Relaxed structures from a DFT study of these cases:
- butanal adsorbed on amorphous WO3 with 4.1 OH per nm² (a model of tungsten's native oxide)
- the reaction O-H* + butanal → O-(butanal·H)* on amorphous WO3 with 4.1 OH per nm² (a model of tungsten's native oxide)
- the reaction butanal → butanal* (bound by its C and its O) on amorphous WO3 with 4.1 OH per nm² (a model of tungsten's native oxide)
- the reaction butanal → C4H7O* + H* (as an enolate) on amorphous WO3 with 4.1 OH per nm² (a model of tungsten's native oxide)
- the reaction butanal → C4H7O* + H* (by C-H scission) on amorphous WO3 with 4.1 OH per nm² (a model of tungsten's native oxide)

They can include metastable forms and reference structures, such as a clean host or a free molecule. Learned potentials proposed many of the starting structures, and made any amorphous part.

A slab (C4H14O76W24), relaxed in r2SCAN+rVV10 with the first 41 atoms held:
118
Lattice="13 0 0 -6.5 11.2583 0 0 0 32.5" pbc="T T F"
O 9.265 6.312 6
O 4.03 7.802 6.834
O 5.082 1.396 6.901
O 6.802 7.093 6.996
W 8.525 6.497 7.505
O 9.619 2.319 7.848
W 5.19 7.299 7.954
O -4.59 11.031 8.09
O 8.461 4.839 8.161
O -3.351 7.589 8.39
W 5.209 1.922 8.495
O -0.436 8.037 8.542
O 4.078 3.421 8.591
O 6.772 2.964 8.651
O 0 2.267 8.779
O 4.562 5.848 8.786
O 1.914 5.646 9.039
W 8.707 3.062 9.056
O 5.324 8.605 9.173
O 6.236 0.538 9.312
O -2.498 9.728 9.434
O 3.776 1.086 9.534
O 7.17 6.813 9.628
W -1.751 8.041 9.59
W 3.144 4.679 9.686
W -3.952 10.958 9.659
O -5.116 9.355 10.006
O -2.032 6.262 10.066
O 8.383 1.628 10.191
O 9.856 3.882 10.182
O 2.038 3.284 10.321
W 0.402 2.379 10.408
O 1.269 0.734 10.642
W 6.707 8.163 10.662
O -0.513 4.042 10.75
W 7.045 0.512 11.014
O 11.819 1.503 11.228
O 2.555 7.682 11.188
O 1.342 10.29 11.179
O 3.686 5.254 11.292
O -0.996 8.367 11.286
O 5.669 9.832 11.297
W -1.927 4.947 11.437
O 5.251 7.309 11.642
O 5.393 0.155 11.758
O -3.489 10.375 11.768
O 9.224 5.715 11.973
O 7.724 7.86 12.195
W 5.11 11.232 12.208
O -1 6.106 12.432
W 3.569 7.044 12.382
O 3.256 1.678 12.547
O 7.264 1.667 12.531
O 3.45 10.99 12.713
O 0.585 2.671 12.794
O 10.626 3.74 12.77
W 3.875 0.146 12.928
W -0.716 8.195 13.176
W 8.783 6.772 13.343
O -2.722 7.718 13.291
O 1.005 8.799 13.308
O 2.297 6.079 13.524
O 3.575 8.472 13.571
O -1.393 9.699 13.737
O 6.108 11.19 13.652
O 7.235 5.899 14.046
O 4.6 5.854 14.084
O 5.275 0.954 14.227
W 6.782 1.893 14.337
O 2.58 3.562 14.331
O 6.108 3.498 14.356
W 2.377 9.803 14.41
O 7.931 0.052 14.469
O 8.669 2.87 14.489
W 0.741 3.154 14.467
O 9.704 5.458 14.532
O -3.757 10.948 14.479
O 11.034 1.836 14.703
W 10.216 3.685 14.671
O -0.75 4.191 14.672
H -0.728 6.218 14.72
O -0.555 7.178 14.753
O -4.713 8.186 14.857
W 3.004 5.269 15.094
O 3.953 10.51 15.315
W 6.045 5.521 15.419
O 0.514 1.693 15.461
W -4.639 9.807 15.583
W 11.796 0.473 15.671
O 1.802 9.019 15.832
O 1.336 4.532 15.992
O 4.388 4.658 16.131
H 2.181 7.558 16.105
O 6.708 10.406 16.08
O 7.025 1.817 16.247
O 2.682 6.699 16.188
O 6.022 7.001 16.247
O 10.372 3.773 16.514
H 0.674 5.044 16.514
H 7.575 1.133 16.642
H 7.165 3.582 16.648
O 7.09 4.56 16.625
H -1.993 4.368 16.977
O -3.707 9.675 17.003
H -3.587 6.244 17.17
O 11.441 0.937 17.261
O -0.748 5.559 17.347
C -0.873 6.687 17.808
H 0.008 7.354 17.813
H -2.265 8.228 17.934
C -3.362 6.369 18.234
C -2.119 7.233 18.376
H 9.836 5.367 18.625
H 8.218 7.971 18.591
H 7.549 6.35 18.782
C 8.433 6.965 18.95
H -1.889 7.456 19.431
H 8.608 7.025 20.027

A slab (C4H14O76W24), relaxed in r2SCAN+rVV10 with the first 41 atoms held:
118
Lattice="13 0 0 -6.5 11.2583 0 0 0 32.5" pbc="T T F"
O 9.265 6.312 6
O 4.03 7.802 6.834
O 5.082 1.396 6.901
O 6.802 7.093 6.996
W 8.525 6.497 7.505
O 9.619 2.319 7.848
W 5.19 7.299 7.954
O -4.59 11.031 8.09
O 8.461 4.839 8.161
O -3.351 7.589 8.39
W 5.209 1.922 8.495
O -0.436 8.037 8.542
O 4.078 3.421 8.591
O 6.772 2.964 8.651
O 0 2.267 8.779
O 4.562 5.848 8.786
O 1.914 5.646 9.039
W 8.707 3.062 9.056
O 5.324 8.605 9.173
O 6.236 0.538 9.312
O -2.498 9.728 9.434
O 3.776 1.086 9.534
O 7.17 6.813 9.628
W -1.751 8.041 9.59
W 3.144 4.679 9.686
W -3.952 10.958 9.659
O -5.116 9.355 10.006
O -2.032 6.262 10.066
O 8.383 1.628 10.191
O 9.856 3.882 10.182
O 2.038 3.284 10.321
W 0.402 2.379 10.408
O 1.269 0.734 10.642
W 6.707 8.163 10.662
O -0.513 4.042 10.75
W 7.045 0.512 11.014
O 11.819 1.503 11.228
O 2.555 7.682 11.188
O 1.342 10.29 11.179
O 3.686 5.254 11.292
O -0.996 8.367 11.286
O 5.685 9.832 11.321
W -1.934 4.932 11.451
O 5.277 7.291 11.638
O 5.367 0.176 11.733
O -3.507 10.402 11.779
O 9.237 5.734 12.03
O 7.749 7.887 12.198
W 5.125 11.236 12.228
O -1.01 6.108 12.441
W 3.58 7.037 12.365
O 7.254 1.633 12.518
O 3.249 1.705 12.606
O 3.473 10.963 12.731
O 10.625 3.737 12.774
W 3.886 0.165 12.934
O 0.642 2.828 12.854
W -0.716 8.162 13.172
W 8.742 6.807 13.362
O -2.715 7.689 13.425
O 0.998 8.664 13.356
O 2.379 6.003 13.473
O 3.59 8.448 13.566
O -1.377 9.696 13.667
O 6.126 11.213 13.674
O 4.66 5.854 14.111
O 7.259 5.876 14.055
O 5.294 0.931 14.234
W 6.788 1.916 14.346
O 8.62 2.898 14.338
O 6.072 3.505 14.311
W 2.42 9.776 14.446
O 1.421 11.229 14.437
W 0.721 3.257 14.535
O -3.732 10.936 14.505
O 9.696 5.459 14.646
O 10.948 1.77 14.667
O 2.602 3.499 14.719
W 10.152 3.707 14.703
O -0.902 4.08 14.773
O -0.585 7.151 14.829
O 8.195 8.225 14.834
H -1.384 6.622 14.984
W 3.101 5.305 15.108
O 3.972 10.464 15.347
H 0.493 5.801 15.403
O 0.434 1.784 15.496
O 1.114 5.049 15.541
W 6.103 5.461 15.476
W -4.658 9.825 15.601
W 11.765 0.509 15.67
O 1.828 8.958 15.844
O 6.718 10.493 16.127
O 7.074 1.821 16.189
O 4.455 4.653 16.184
O 2.897 6.728 16.233
H 2.334 7.555 16.194
O 6.11 6.939 16.305
H -0.934 10.511 16.374
O 10.161 3.506 16.549
H 7.251 3.492 16.628
O 7.18 4.478 16.609
H 7.12 0.994 16.808
H -0.532 8.212 16.981
O -3.71 9.62 16.999
H 10.509 2.759 17.072
O 11.346 1.067 17.231
C -0.298 10.243 17.239
O 0.537 11.04 17.644
C -0.524 8.91 17.831
H -1.566 8.9 18.183
H 0.424 6.368 18.439
H 1.479 8.643 18.531
C 0.463 8.486 18.903
C 0.265 7.028 19.296
H -0.746 6.849 19.667
H 0.357 9.136 19.775
H 0.967 6.73 20.076

A slab (C4H14O76W24), relaxed in r2SCAN+rVV10 with the first 41 atoms held:
118
Lattice="13 0 0 -6.5 11.2583 0 0 0 32.5" pbc="T T F"
O 9.265 6.312 6
O 4.03 7.802 6.834
O 5.082 1.396 6.901
O 6.802 7.093 6.996
W 8.525 6.497 7.505
O 9.619 2.319 7.848
W 5.19 7.299 7.954
O -4.59 11.031 8.09
O 8.461 4.839 8.161
O -3.351 7.589 8.39
W 5.209 1.922 8.495
O -0.436 8.037 8.542
O 4.078 3.421 8.591
O 6.772 2.964 8.651
O 0 2.267 8.779
O 4.562 5.848 8.786
O 1.914 5.646 9.039
W 8.707 3.062 9.056
O 5.324 8.605 9.173
O 6.236 0.538 9.312
O -2.498 9.728 9.434
O 3.776 1.086 9.534
O 7.17 6.813 9.628
W -1.751 8.041 9.59
W 3.144 4.679 9.686
W -3.952 10.958 9.659
O -5.116 9.355 10.006
O -2.032 6.262 10.066
O 8.383 1.628 10.191
O 9.856 3.882 10.182
O 2.038 3.284 10.321
W 0.402 2.379 10.408
O 1.269 0.734 10.642
W 6.707 8.163 10.662
O -0.513 4.042 10.75
W 7.045 0.512 11.014
O 11.819 1.503 11.228
O 2.555 7.682 11.188
O 1.342 10.29 11.179
O 3.686 5.254 11.292
O -0.996 8.367 11.286
O 5.69 9.83 11.322
W -1.936 4.939 11.454
O 5.277 7.29 11.644
O 5.379 0.195 11.744
O -3.491 10.379 11.756
O 9.272 5.77 12.059
O 7.764 7.87 12.173
W 5.13 11.235 12.228
O -0.997 6.111 12.443
W 3.584 7.036 12.362
O 7.254 1.677 12.514
O 3.212 1.634 12.712
O 3.479 10.952 12.724
O 0.664 2.849 12.843
O 10.625 3.74 12.777
W 3.884 0.09 12.961
W -0.684 8.138 13.173
W 8.75 6.846 13.395
O 1.035 8.637 13.354
O 2.393 5.987 13.473
O -2.692 7.701 13.494
O 3.595 8.435 13.583
O -1.306 9.695 13.628
O 6.13 11.216 13.673
O 4.673 5.835 14.119
O 7.272 5.876 14.071
O 5.32 0.915 14.246
W 6.811 1.886 14.324
O 8.629 2.884 14.353
O 6.081 3.467 14.413
W 2.421 9.766 14.448
O 1.444 11.25 14.425
W 0.732 3.255 14.529
O -3.589 10.746 14.52
O 10.948 1.757 14.678
W 10.163 3.703 14.706
O 9.691 5.448 14.66
O 8.12 8.31 14.735
O 2.618 3.49 14.766
O -0.894 4.065 14.771
O -0.536 7.16 14.844
W 3.102 5.306 15.114
H -1.365 6.72 15.084
O 3.967 10.458 15.346
H 0.494 5.809 15.382
O 0.426 1.774 15.464
O 1.115 5.053 15.528
W 6.116 5.478 15.487
W 11.782 0.486 15.672
W -4.638 9.804 15.712
O 1.816 8.997 15.863
O 6.674 10.428 16.136
O 7.119 1.771 16.236
O 4.46 4.686 16.215
O 2.888 6.743 16.22
H 2.298 7.547 16.211
O 6.118 6.957 16.31
H 4.364 0.28 16.57
H 7.697 1.079 16.575
H 7.319 3.533 16.635
O 10.178 3.497 16.557
O 7.194 4.506 16.642
O 2.385 0.499 16.872
C 3.546 0.847 17.043
O -3.789 9.171 17.043
H 10.582 2.76 17.056
O 11.361 1.057 17.232
H 4.574 2.637 17.239
H 2.156 3.192 17.637
C 3.924 2.011 17.866
C 2.773 2.806 18.455
H 4.605 1.628 18.642
H 3.895 4.635 18.768
H 2.122 2.135 19.023
C 3.261 3.949 19.333
H 2.424 4.519 19.736
H 3.844 3.573 20.176

A slab (C4H14O76W24), relaxed in r2SCAN+rVV10 with the first 41 atoms held:
118
Lattice="13 0 0 -6.5 11.2583 0 0 0 32.5" pbc="T T F"
O 9.265 6.312 6
O 4.03 7.802 6.834
O 5.082 1.396 6.901
O 6.802 7.093 6.996
W 8.525 6.497 7.505
O 9.619 2.319 7.848
W 5.19 7.299 7.954
O -4.59 11.031 8.09
O 8.461 4.839 8.161
O -3.351 7.589 8.39
W 5.209 1.922 8.495
O -0.436 8.037 8.542
O 4.078 3.421 8.591
O 6.772 2.964 8.651
O 0 2.267 8.779
O 4.562 5.848 8.786
O 1.914 5.646 9.039
W 8.707 3.062 9.056
O 5.324 8.605 9.173
O 6.236 0.538 9.312
O -2.498 9.728 9.434
O 3.776 1.086 9.534
O 7.17 6.813 9.628
W -1.751 8.041 9.59
W 3.144 4.679 9.686
W -3.952 10.958 9.659
O -5.116 9.355 10.006
O -2.032 6.262 10.066
O 8.383 1.628 10.191
O 9.856 3.882 10.182
O 2.038 3.284 10.321
W 0.402 2.379 10.408
O 1.269 0.734 10.642
W 6.707 8.163 10.662
O -0.513 4.042 10.75
W 7.045 0.512 11.014
O 11.819 1.503 11.228
O 2.555 7.682 11.188
O 1.342 10.29 11.179
O 3.686 5.254 11.292
O -0.996 8.367 11.286
O 5.671 9.826 11.299
W -1.928 4.935 11.468
O 5.292 7.286 11.64
O 5.37 0.186 11.741
O -3.503 10.403 11.77
O 9.245 5.7 12.048
O 7.757 7.868 12.198
W 5.106 11.224 12.213
O -0.997 6.118 12.438
W 3.589 7.052 12.361
O 7.232 1.669 12.512
O 3.228 1.696 12.631
O 3.453 10.962 12.707
O 10.697 3.756 12.833
W 3.871 0.154 12.944
O 0.591 2.933 13.004
W -0.733 8.165 13.173
O 2.398 6.015 13.428
W 8.732 6.783 13.375
O -2.719 7.664 13.425
O 0.983 8.67 13.363
O 3.574 8.455 13.574
O -1.407 9.696 13.652
O 6.097 11.167 13.659
O 4.659 5.85 14.111
O 7.241 5.857 14.06
O 5.294 0.918 14.237
W 6.795 1.886 14.328
O 8.608 2.892 14.305
O 7.935 0.007 14.438
O 6.065 3.465 14.408
W 2.398 9.769 14.46
O -3.756 10.913 14.5
O 10.907 1.732 14.683
W 0.715 3.25 14.696
O 2.614 3.52 14.739
W 10.136 3.685 14.739
O 9.679 5.437 14.669
O -0.592 7.172 14.838
O 8.221 8.17 14.861
O -0.943 3.99 15.016
W 3.081 5.324 15.083
H -1.413 6.717 15.08
H 0.455 5.93 15.165
O 1.083 5.177 15.34
O 3.952 10.433 15.343
O 0.418 1.636 15.449
W 6.085 5.466 15.499
W -4.676 9.791 15.601
W 11.76 0.481 15.666
O 1.781 8.995 15.863
O 6.678 10.4 16.108
O 7.118 1.793 16.228
O 4.44 4.684 16.202
O 2.89 6.745 16.222
H 2.271 7.519 16.238
O 6.097 6.952 16.311
H 7.648 1.074 16.587
O 10.006 3.423 16.581
H 7.323 3.536 16.642
O 7.183 4.508 16.643
O -3.757 9.644 17.022
H 2.234 1.488 17.101
H 10.498 2.765 17.106
O 11.349 1.021 17.239
O 1.538 3.371 17.175
C 2.291 2.495 17.561
H 4.285 2.538 17.999
H 3.237 4.829 18.543
C 3.353 2.692 18.572
H 3.329 1.84 19.264
C 3.367 4.035 19.28
H 5.519 4.252 19.363
H 2.508 4.095 19.954
C 4.665 4.25 20.046
H 4.659 5.204 20.571
H 4.83 3.461 20.784

A slab (C4H14O76W24), relaxed in r2SCAN+rVV10 with the first 41 atoms held:
118
Lattice="13 0 0 -6.5 11.2583 0 0 0 32.5" pbc="T T F"
O 9.265 6.312 6
O 4.03 7.802 6.834
O 5.082 1.396 6.901
O 6.802 7.093 6.996
W 8.525 6.497 7.505
O 9.619 2.319 7.848
W 5.19 7.299 7.954
O -4.59 11.031 8.09
O 8.461 4.839 8.161
O -3.351 7.589 8.39
W 5.209 1.922 8.495
O -0.436 8.037 8.542
O 4.078 3.421 8.591
O 6.772 2.964 8.651
O 0 2.267 8.779
O 4.562 5.848 8.786
O 1.914 5.646 9.039
W 8.707 3.062 9.056
O 5.324 8.605 9.173
O 6.236 0.538 9.312
O -2.498 9.728 9.434
O 3.776 1.086 9.534
O 7.17 6.813 9.628
W -1.751 8.041 9.59
W 3.144 4.679 9.686
W -3.952 10.958 9.659
O -5.116 9.355 10.006
O -2.032 6.262 10.066
O 8.383 1.628 10.191
O 9.856 3.882 10.182
O 2.038 3.284 10.321
W 0.402 2.379 10.408
O 1.269 0.734 10.642
W 6.707 8.163 10.662
O -0.513 4.042 10.75
W 7.045 0.512 11.014
O 11.819 1.503 11.228
O 2.555 7.682 11.188
O 1.342 10.29 11.179
O 3.686 5.254 11.292
O -0.996 8.367 11.286
O 5.686 9.833 11.321
W -1.934 4.932 11.451
O 5.277 7.291 11.638
O 5.367 0.175 11.733
O -3.506 10.403 11.779
O 9.238 5.733 12.03
O 7.75 7.887 12.197
W 5.127 11.237 12.228
O -1.01 6.108 12.441
W 3.58 7.037 12.365
O 7.253 1.634 12.518
O 3.25 1.705 12.605
O 3.476 10.963 12.73
O 10.626 3.736 12.774
W 3.886 0.165 12.934
O 0.641 2.828 12.855
W -0.716 8.162 13.172
W 8.742 6.807 13.362
O -2.714 7.687 13.427
O 0.998 8.666 13.355
O 2.378 6.003 13.473
O 3.59 8.449 13.566
O -1.378 9.695 13.668
O 6.129 11.213 13.674
O 4.659 5.853 14.111
O 7.259 5.876 14.054
O 5.293 0.932 14.235
W 6.788 1.916 14.345
O 8.62 2.896 14.336
O 6.071 3.505 14.311
W 2.419 9.777 14.445
O 1.42 11.231 14.438
W 0.72 3.257 14.535
O -3.732 10.938 14.506
O 9.695 5.458 14.646
O 10.949 1.77 14.665
O 2.601 3.499 14.718
W 10.152 3.706 14.703
O -0.903 4.081 14.773
O -0.582 7.151 14.829
O 8.194 8.226 14.832
H -1.381 6.621 14.984
W 3.101 5.305 15.107
O 3.972 10.464 15.346
H 0.494 5.802 15.4
O 0.433 1.784 15.497
O 1.114 5.049 15.539
W 6.104 5.46 15.476
W -4.659 9.826 15.6
W 11.765 0.508 15.669
O 1.827 8.959 15.841
O 6.717 10.494 16.127
O 7.073 1.826 16.19
O 4.455 4.653 16.183
O 2.897 6.727 16.233
H 2.333 7.553 16.194
O 6.11 6.938 16.305
H -0.974 10.569 16.425
O 10.16 3.503 16.547
H 7.251 3.491 16.626
O 7.18 4.477 16.609
H 7.131 1.003 16.81
H -0.558 8.251 16.954
O -3.712 9.619 16.998
H 10.507 2.755 17.071
O 11.344 1.067 17.23
C -0.309 10.27 17.258
O 0.558 11.043 17.644
C -0.531 8.925 17.823
H -1.567 8.908 18.193
H 0.449 6.372 18.305
H 1.483 8.653 18.485
C 0.475 8.467 18.863
C 0.3 6.991 19.194
H -0.703 6.785 19.576
H 0.373 9.076 19.764
H 1.019 6.666 19.946

A slab (C4H14O76W24), relaxed in r2SCAN+rVV10 with the first 41 atoms held:
118
Lattice="13 0 0 -6.5 11.2583 0 0 0 32.5" pbc="T T F"
O 9.265 6.312 6
O 4.03 7.802 6.834
O 5.083 1.396 6.901
O 6.802 7.093 6.996
W 8.525 6.497 7.505
O 9.619 2.319 7.848
W 5.19 7.299 7.954
O -4.59 11.031 8.09
O 8.461 4.839 8.161
O -3.351 7.589 8.39
W 5.209 1.922 8.495
O -0.436 8.037 8.541
O 4.078 3.421 8.591
O 6.772 2.964 8.651
O 0 2.267 8.779
O 4.562 5.848 8.786
O 1.914 5.646 9.039
W 8.707 3.062 9.056
O 5.324 8.605 9.173
O 6.236 0.538 9.312
O -2.498 9.727 9.434
O 3.776 1.086 9.534
O 7.17 6.813 9.628
W -1.751 8.041 9.59
W 3.143 4.679 9.686
W -3.952 10.958 9.659
O -5.116 9.355 10.006
O -2.032 6.262 10.066
O 8.383 1.628 10.191
O 9.856 3.882 10.182
O 2.038 3.284 10.321
W 0.402 2.379 10.408
O 1.269 0.734 10.642
W 6.707 8.163 10.662
O -0.513 4.042 10.75
W 7.045 0.512 11.014
O 11.819 1.503 11.228
O 2.555 7.682 11.188
O 1.342 10.29 11.179
O 3.686 5.254 11.291
O -0.996 8.367 11.286
W -1.927 4.943 11.441
O 5.676 9.858 11.352
O 5.278 7.324 11.647
O 5.382 0.188 11.756
O -3.482 10.381 11.795
O 9.255 5.756 12.033
O 7.753 7.895 12.202
W 5.092 11.255 12.237
W 3.574 6.945 12.313
O -1.005 6.116 12.445
O 7.242 1.703 12.5
O 3.213 1.678 12.607
O 10.632 3.737 12.762
O 3.416 10.903 12.787
O 0.648 2.854 12.866
W 3.879 0.155 12.953
W -0.689 8.133 13.181
O 1.035 8.587 13.331
W 8.764 6.835 13.364
O -2.712 7.757 13.418
O 2.354 6.019 13.52
O 3.595 8.394 13.625
O -1.249 9.735 13.711
O 6.124 11.241 13.656
O 4.641 5.904 14.124
O 7.255 5.932 14.067
H 0.219 10.613 14.084
O 5.273 1.022 14.212
W 6.749 2.044 14.284
O 8.588 2.944 14.295
O 6.006 3.604 14.286
W 2.571 9.765 14.263
O 1.11 11.014 14.266
W 0.717 3.275 14.547
O -3.702 10.925 14.536
O 10.928 1.805 14.643
O 9.705 5.472 14.624
W 10.154 3.71 14.677
O 2.602 3.507 14.751
O -0.903 4.102 14.773
O -0.586 7.126 14.845
O 8.214 8.238 14.856
H -1.401 6.619 14.996
W 3.079 5.319 15.126
O 3.899 10.559 15.34
H 0.475 5.788 15.438
O 0.421 1.794 15.503
W 6.088 5.561 15.482
O 1.102 5.041 15.589
W -4.663 9.834 15.631
W 11.768 0.546 15.679
O 1.743 8.976 15.902
O 7.118 1.831 16.114
O 6.689 10.497 16.107
O 4.463 4.724 16.205
H 2.215 7.497 16.16
O 2.851 6.742 16.269
O 6.083 7.044 16.301
H 7.441 0.996 16.531
O 10.122 3.522 16.527
H 7.3 3.603 16.635
O 7.184 4.574 16.601
C 1.203 9.589 16.971
H 10.484 2.784 17.055
O -3.761 9.624 17.056
O 11.316 1.118 17.225
H -0.076 7.936 17.214
O 1.316 10.781 17.161
C 0.44 8.654 17.859
H -1.2 9.993 18.184
H 1.176 8.072 18.429
C -0.539 9.363 18.785
H -1.949 7.722 18.918
H 0.01 10.031 19.451
C -1.368 8.367 19.582
H -0.736 7.73 20.204
H -2.073 8.882 20.235

A slab (C4H14O76W24, net moment 2 μB), relaxed in r2SCAN+rVV10 with the first 41 atoms held:
118
Lattice="13 0 0 -6.5 11.2583 0 0 0 32.5" pbc="T T F"
O 9.265 6.312 6
O 4.03 7.802 6.834
O 5.083 1.396 6.901
O 6.802 7.093 6.996
W 8.525 6.497 7.505
O 9.619 2.319 7.848
W 5.19 7.299 7.954
O -4.59 11.031 8.09
O 8.461 4.839 8.161
O -3.351 7.589 8.39
W 5.209 1.922 8.495
O -0.436 8.037 8.541
O 4.078 3.421 8.591
O 6.772 2.964 8.651
O 0 2.267 8.779
O 4.562 5.848 8.786
O 1.914 5.646 9.039
W 8.707 3.062 9.056
O 5.324 8.605 9.173
O 6.236 0.538 9.312
O -2.498 9.727 9.434
O 3.776 1.086 9.534
O 7.17 6.813 9.628
W -1.751 8.041 9.59
W 3.143 4.679 9.686
W -3.952 10.958 9.659
O -5.116 9.355 10.006
O -2.032 6.262 10.066
O 8.383 1.628 10.191
O 9.856 3.882 10.182
O 2.038 3.284 10.321
W 0.402 2.379 10.408
O 1.269 0.734 10.642
W 6.707 8.163 10.662
O -0.513 4.042 10.75
W 7.045 0.512 11.014
O 11.819 1.503 11.228
O 2.555 7.682 11.188
O 1.342 10.29 11.179
O 3.686 5.254 11.291
O -0.996 8.367 11.286
O 5.665 9.863 11.339
W -1.933 4.94 11.448
O 5.303 7.312 11.631
O 5.383 0.18 11.751
O -3.484 10.395 11.784
O 9.248 5.754 12.036
O 7.768 7.915 12.199
W 5.106 11.255 12.246
W 3.581 6.966 12.319
O -1.009 6.111 12.445
O 7.226 1.723 12.479
O 3.218 1.693 12.586
O 10.627 3.738 12.764
O 3.433 10.948 12.794
W 3.877 0.17 12.946
O 0.644 2.841 12.862
W -0.694 8.143 13.183
O 1.023 8.595 13.342
W 8.75 6.839 13.36
O -2.714 7.737 13.43
O 2.351 6.008 13.511
O 3.591 8.387 13.612
O -1.282 9.729 13.704
O 6.136 11.236 13.662
O 4.64 5.899 14.117
O 7.246 5.938 14.06
O 5.267 1.027 14.201
H 0.234 10.644 14.227
W 6.762 2.026 14.282
O 8.615 2.91 14.295
O 6.037 3.598 14.3
W 2.568 9.766 14.269
O 1.116 11.078 14.283
W 0.72 3.268 14.544
O -3.716 10.943 14.519
O 9.692 5.467 14.636
O 10.951 1.793 14.655
O 2.597 3.507 14.746
W 10.155 3.717 14.691
O -0.911 4.092 14.772
O -0.594 7.134 14.845
O 8.207 8.249 14.849
H -1.413 6.635 14.997
W 3.067 5.329 15.116
H 0.464 5.784 15.439
O 3.932 10.538 15.379
O 0.436 1.794 15.501
W 6.08 5.553 15.482
O 1.093 5.039 15.584
W -4.663 9.846 15.62
W 11.758 0.539 15.695
O 1.704 8.987 15.916
O 7.116 1.823 16.116
O 6.698 10.508 16.124
O 4.454 4.731 16.199
O 2.839 6.757 16.246
H 2.212 7.527 16.161
O 6.084 7.037 16.3
H 7.438 0.984 16.534
O 10.124 3.51 16.536
H 7.288 3.596 16.633
O 7.179 4.569 16.601
O -3.74 9.636 17.031
C 1.182 9.587 16.992
H 10.494 2.771 17.06
O 11.338 1.136 17.244
O 1.275 10.782 17.191
H -0.079 7.924 17.274
C 0.463 8.637 17.904
H -1.167 9.962 18.322
H 1.225 8.049 18.433
C -0.475 9.329 18.883
H -1.867 7.679 19.071
H 0.102 9.994 19.528
C -1.258 8.32 19.711
H -0.591 7.68 20.293
H -1.93 8.824 20.406

A slab (C4H14O76W24, net moment 2 μB), relaxed in r2SCAN+rVV10 with the first 41 atoms held:
118
Lattice="13 0 0 -6.5 11.2583 0 0 0 32.5" pbc="T T F"
O 9.265 6.312 6
O 4.03 7.802 6.834
O 5.082 1.396 6.901
O 6.802 7.093 6.996
W 8.525 6.497 7.505
O 9.619 2.319 7.848
W 5.19 7.299 7.954
O -4.59 11.031 8.09
O 8.461 4.839 8.161
O -3.351 7.589 8.39
W 5.209 1.922 8.495
O -0.436 8.037 8.541
O 4.078 3.421 8.591
O 6.772 2.964 8.651
O 0 2.267 8.779
O 4.562 5.848 8.786
O 1.914 5.646 9.039
W 8.707 3.062 9.056
O 5.324 8.605 9.173
O 6.236 0.538 9.312
O -2.498 9.728 9.434
O 3.776 1.086 9.534
O 7.17 6.813 9.628
W -1.751 8.041 9.59
W 3.144 4.679 9.686
W -3.952 10.958 9.659
O -5.116 9.355 10.006
O -2.032 6.262 10.066
O 8.383 1.628 10.191
O 9.856 3.882 10.182
O 2.038 3.284 10.321
W 0.402 2.379 10.408
O 1.269 0.734 10.642
W 6.707 8.163 10.662
O -0.513 4.042 10.75
W 7.045 0.512 11.014
O 11.819 1.503 11.228
O 2.555 7.682 11.188
O 1.342 10.29 11.179
O 3.686 5.254 11.291
O -0.996 8.367 11.286
O 5.665 9.861 11.341
W -1.928 4.945 11.458
O 5.304 7.31 11.633
O 5.377 0.213 11.746
O -3.49 10.414 11.784
O 9.248 5.755 12.03
O 7.776 7.919 12.191
W 5.113 11.257 12.246
W 3.585 6.981 12.328
O 7.285 1.647 12.525
O -1.002 6.106 12.45
O 3.227 1.718 12.591
O 10.602 3.741 12.774
O 3.434 10.957 12.793
W 3.876 0.188 12.945
O 0.644 2.829 12.857
W -0.7 8.201 13.185
W 8.755 6.839 13.356
O -2.696 7.705 13.442
O 1.011 8.719 13.353
O 2.347 6.016 13.507
O 3.587 8.386 13.595
O -1.366 9.737 13.669
O 6.15 11.241 13.655
O 7.248 5.944 14.041
O 4.64 5.879 14.09
O 5.279 1.026 14.208
O 6.087 3.595 14.243
W 6.777 2.003 14.302
W 2.561 9.805 14.25
O 8.618 2.884 14.395
W 0.722 3.267 14.537
O -3.72 10.972 14.521
O 9.677 5.459 14.642
O 1.277 11.244 14.557
O 10.96 1.787 14.661
O 2.596 3.501 14.736
W 10.163 3.721 14.708
O -0.903 4.103 14.755
O 8.213 8.26 14.835
O -0.552 7.196 14.852
H -1.374 6.712 15.028
W 3.08 5.321 15.101
H 0.654 10.88 15.285
H 0.484 5.798 15.402
O 3.986 10.497 15.365
O 0.437 1.801 15.506
W 6.084 5.54 15.458
O 1.102 5.049 15.571
W -4.651 9.854 15.612
W 11.768 0.531 15.692
O 1.768 8.952 15.952
O 6.717 10.515 16.128
O 6.953 1.925 16.218
O 4.473 4.681 16.157
H 2.363 7.575 16.185
O 2.901 6.731 16.254
O 6.063 7.028 16.27
O 0.071 10.275 16.534
O 10.197 3.537 16.557
O 7.176 4.576 16.597
H 6.855 1.109 16.725
H 7.221 3.594 16.655
C 0.746 9.262 16.727
O -3.731 9.635 17.023
H 10.557 2.783 17.066
O 11.334 1.111 17.245
H 0.403 7.31 17.418
C 0.485 8.312 17.852
H -1.611 8.738 18.013
H 1.391 8.281 18.469
C -0.747 8.652 18.675
H -0.617 9.638 19.129
H -1.172 6.62 19.304
C -1.005 7.605 19.748
H -1.889 7.857 20.333
H -0.16 7.52 20.435
